Relaxed structures: F-43m CdSe(110) on Pn-3m Cu2O(110)

3 cells of CdSe(110) on 3 of Cu2O(110), with [1-1-2] along [1-11]; the film is strained by −1.9% and −1.9% in the plane and +2.0% along its normal. The learned potential PET-MAD placed the film on the substrate, for up to three pairs of terminations. DFT then relaxed up to 6 Å on each side of the interface, with the rest of the substrate held and the rest of the film rigid, and the same atoms of each slab alone.

The interface (33 Cd, 96 Cu, 48 O and 33 Se atoms), relaxed in r2SCAN+rVV10:
210
Lattice="4.2398 5.996 0 -8.4796 5.996 0 0 0 60.48" pbc="T T F"
Cu -2.422 3.002 7.058
Cu 1.818 3.002 7.058
Cu -2.422 8.998 7.058
O -4.191 3.002 7.711
O 0.049 3.002 7.711
O -6.235 6.001 7.74
O -1.995 6.001 7.74
O 2.245 6.001 7.74
O -4.191 8.998 7.711
Cu -0.877 1.411 7.869
Cu -5.115 4.595 7.873
Cu -0.875 4.595 7.873
Cu -5.117 7.407 7.869
Cu -0.877 7.407 7.869
Cu -5.115 10.591 7.873
Cu -7.337 6.001 9.187
Cu -3.097 6.001 9.187
Cu 1.143 6.001 9.187
Cu -3.316 2.997 9.374
Cu 0.923 2.997 9.374
Cu -3.316 8.993 9.374
Cu -1 1.518 10.73
Cu -5.236 4.486 10.724
Cu -0.996 4.486 10.724
O -8.429 6.001 10.687
O -4.189 6.001 10.687
O 0.05 6.001 10.687
Cu -5.24 7.514 10.73
Cu -1 7.514 10.73
Cu -5.236 10.482 10.724
O -2.087 3.004 10.753
O -6.327 9 10.753
O -2.087 9 10.753
Cu -3.18 2.998 12.209
Cu 1.06 2.998 12.209
Cu -7.42 5.996 12.209
Cu -3.18 5.996 12.209
Cu 1.06 5.996 12.209
Cu -3.18 8.994 12.209
Cu -1.06 1.499 13.708
O -4.24 2.998 13.708
O 0 2.998 13.708
Cu -5.3 4.497 13.708
Cu -1.06 4.497 13.708
Cu 3.18 4.497 13.708
O -6.36 5.996 13.708
O -2.12 5.996 13.708
O 2.12 5.996 13.708
Cu -5.3 7.495 13.708
Cu -1.06 7.495 13.708
O -4.24 8.994 13.708
Cu -3.18 2.998 15.207
Cu 1.06 2.998 15.207
Cu -7.42 5.996 15.207
Cu -3.18 5.996 15.207
Cu 1.06 5.996 15.207
Cu -3.18 8.994 15.207
O 0 0 16.706
Cu -1.06 1.499 16.706
O -2.12 2.998 16.706
O 2.12 2.998 16.706
Cu -5.3 4.497 16.706
Cu -1.06 4.497 16.706
Cu 3.18 4.497 16.706
O -4.24 5.996 16.706
O 0 5.996 16.706
Cu -5.3 7.495 16.706
Cu -1.06 7.495 16.706
O -2.12 8.994 16.706
Cu -3.18 2.998 18.205
Cu 1.06 2.998 18.205
Cu -7.42 5.996 18.205
Cu -3.18 5.996 18.205
Cu 1.06 5.996 18.205
Cu -3.18 8.994 18.205
Cu -1.06 1.499 19.704
O -4.24 2.998 19.704
O 0 2.998 19.704
Cu -5.3 4.497 19.704
Cu -1.06 4.497 19.704
Cu 3.18 4.497 19.704
O -6.36 5.996 19.704
O -2.12 5.996 19.704
O 2.12 5.996 19.704
Cu -5.3 7.495 19.704
Cu -1.06 7.495 19.704
O -4.24 8.994 19.704
Cu -3.18 2.998 21.203
Cu 1.06 2.998 21.203
Cu -7.42 5.996 21.203
Cu -3.18 5.996 21.203
Cu 1.06 5.996 21.203
Cu -3.18 8.994 21.203
O 0 0 22.702
Cu -1.06 1.499 22.702
O -2.12 2.998 22.702
O 2.12 2.998 22.702
Cu -5.3 4.497 22.702
Cu -1.06 4.497 22.702
Cu 3.18 4.497 22.702
O -4.24 5.996 22.702
O 0 5.996 22.702
Cu -5.3 7.495 22.702
Cu -1.06 7.495 22.702
O -2.12 8.994 22.702
Cu -3.18 2.998 24.201
Cu 1.06 2.998 24.201
Cu -7.42 5.996 24.201
Cu -3.18 5.996 24.201
Cu 1.06 5.996 24.201
Cu -3.18 8.994 24.201
Cu -1.064 1.542 25.646
O 0.01 3.02 25.699
Cu -5.286 4.46 25.701
Cu -1.094 4.488 25.663
Cu 3.201 4.536 25.652
O -6.333 5.979 25.686
O -2.176 5.972 25.718
O 2.129 6.039 25.679
Cu -5.282 7.493 25.675
Cu -1.061 7.452 25.667
O -4.237 9.01 25.696
O 0.023 8.953 25.7
Cu 1.278 2.967 27.038
Cu 0.933 5.889 27.073
Cu -7.546 6.172 27.064
Cu -3.103 8.936 27.15
Cu -3.299 5.957 27.197
Cu -3.45 2.927 27.389
Cu -1.079 7.243 28.344
Cu 3.152 4.714 28.391
O -0.264 0.367 28.458
Cu -5.432 4.449 28.471
O -0.205 5.59 28.474
Cu -1.651 4.41 28.604
Cu -5.256 7.54 28.618
O -2.02 8.812 28.59
O -6.17 9.095 28.565
O -4.353 5.963 28.739
Cu -1.515 1.694 28.753
O -2.769 3.008 29.128
Cu 0.687 4.078 29.299
Cu -7.556 5.687 29.723
Cu -2.907 6.329 29.888
Cd -4.304 3.238 30.72
Se 0.36 2.686 31.171
Cd -5.788 7.425 31.263
Se -6.369 4.84 31.418
Se -1.27 6.913 31.38
Cd 0.725 5.27 31.641
Se -3.244 3.835 33.243
Cd -1.026 2.492 33.427
Se 2.532 5.92 33.395
Cd -3.733 10.471 33.448
Se -4.548 7.982 33.496
Cd -2.516 6.335 33.623
Se 0.354 2.91 35.623
Cd -4.464 3.405 35.559
Cd 1.188 5.403 35.611
Cd -5.962 7.428 35.641
Se -6.639 4.9 35.673
Se -0.992 6.879 35.673
Cd -0.988 2.412 37.83
Se -3.155 3.893 37.829
Se 2.498 5.892 37.829
Cd -2.401 6.409 37.83
Se -4.568 7.891 37.829
Cd -3.814 10.406 37.83
Se 0.378 2.894 40.032
Cd -4.521 3.411 40.032
Se -6.688 4.893 40.032
Cd 1.132 5.41 40.032
Se -1.035 6.891 40.032
Cd -5.934 7.408 40.032
Cd -0.988 2.412 42.235
Se -3.155 3.893 42.235
Se 2.498 5.892 42.235
Cd -2.401 6.409 42.235
Se -4.568 7.891 42.235
Cd -3.814 10.406 42.235
Se 0.378 2.894 44.438
Cd -4.521 3.411 44.438
Se -6.688 4.893 44.438
Cd 1.132 5.41 44.438
Se -1.035 6.891 44.438
Cd -5.934 7.408 44.438
Cd -0.988 2.412 46.641
Se -3.155 3.893 46.641
Se 2.498 5.892 46.641
Cd -2.401 6.409 46.641
Se -4.568 7.891 46.641
Cd -3.814 10.406 46.641
Cd -4.568 3.396 48.787
Cd 1.085 5.395 48.787
Cd -5.981 7.394 48.787
Se 0.329 2.877 48.882
Se -6.738 4.876 48.882
Se -1.085 6.874 48.882
Se -3.163 3.891 50.969
Se 2.49 5.889 50.969
Se -4.576 7.888 50.969
Cd -0.991 2.411 51.17
Cd -2.405 6.408 51.17
Cd -3.818 10.405 51.17
Cd 0.681 5.253 52.691
Cd -6.385 7.251 52.691
Cd -0.732 9.25 52.691
Se 0.215 2.839 53.447
Se -1.199 6.836 53.447
Se -2.612 10.834 53.447

The strained slab of F-43m CdSe(110) alone (33 Cd and 33 Se atoms), relaxed in r2SCAN+rVV10:
66
Lattice="4.2398 5.996 0 -8.4796 5.996 0 0 0 35.84" pbc="T T F"
Se 0.244 2.849 6.707
Se -6.825 4.846 6.708
Se -1.17 6.845 6.706
Cd 0.711 5.263 7.463
Cd -6.355 7.261 7.464
Cd -0.703 9.258 7.459
Cd -0.962 2.425 8.985
Cd -2.375 6.421 8.986
Cd -3.788 10.422 8.991
Se -3.135 3.904 9.184
Se 2.516 5.903 9.189
Se -4.547 7.902 9.187
Se 0.356 2.883 11.274
Se -6.708 4.883 11.276
Se -1.056 6.881 11.274
Cd -4.534 3.401 11.367
Cd 1.115 5.399 11.37
Cd -5.95 7.399 11.368
Cd -0.961 2.416 13.517
Se -3.128 3.898 13.517
Se 2.525 5.896 13.517
Cd -2.374 6.414 13.517
Se -4.542 7.895 13.517
Cd -3.788 10.411 13.517
Se 0.405 2.899 15.72
Cd -4.494 3.416 15.72
Se -6.662 4.897 15.72
Cd 1.159 5.414 15.72
Se -1.008 6.896 15.72
Cd -5.907 7.413 15.72
Cd -0.961 2.416 17.923
Se -3.128 3.898 17.923
Se 2.525 5.896 17.923
Cd -2.374 6.414 17.923
Se -4.542 7.895 17.923
Cd -3.788 10.411 17.923
Se 0.405 2.899 20.126
Cd -4.494 3.416 20.126
Se -6.662 4.897 20.126
Cd 1.159 5.414 20.126
Se -1.008 6.896 20.126
Cd -5.907 7.413 20.126
Cd -0.961 2.416 22.329
Se -3.128 3.898 22.329
Se 2.525 5.896 22.329
Cd -2.374 6.414 22.329
Se -4.542 7.895 22.329
Cd -3.788 10.411 22.329
Cd -4.541 3.401 24.474
Cd 1.112 5.399 24.474
Cd -5.954 7.398 24.474
Se 0.355 2.882 24.57
Se -6.711 4.88 24.57
Se -1.058 6.879 24.57
Se -3.137 3.896 26.656
Se 2.517 5.894 26.656
Se -4.55 7.893 26.656
Cd -0.965 2.416 26.858
Cd -2.378 6.413 26.858
Cd -3.791 10.41 26.858
Cd 0.708 5.257 28.379
Cd -6.358 7.256 28.379
Cd -0.705 9.255 28.379
Se 0.241 2.844 29.134
Se -6.825 4.842 29.134
Se -1.172 6.841 29.134
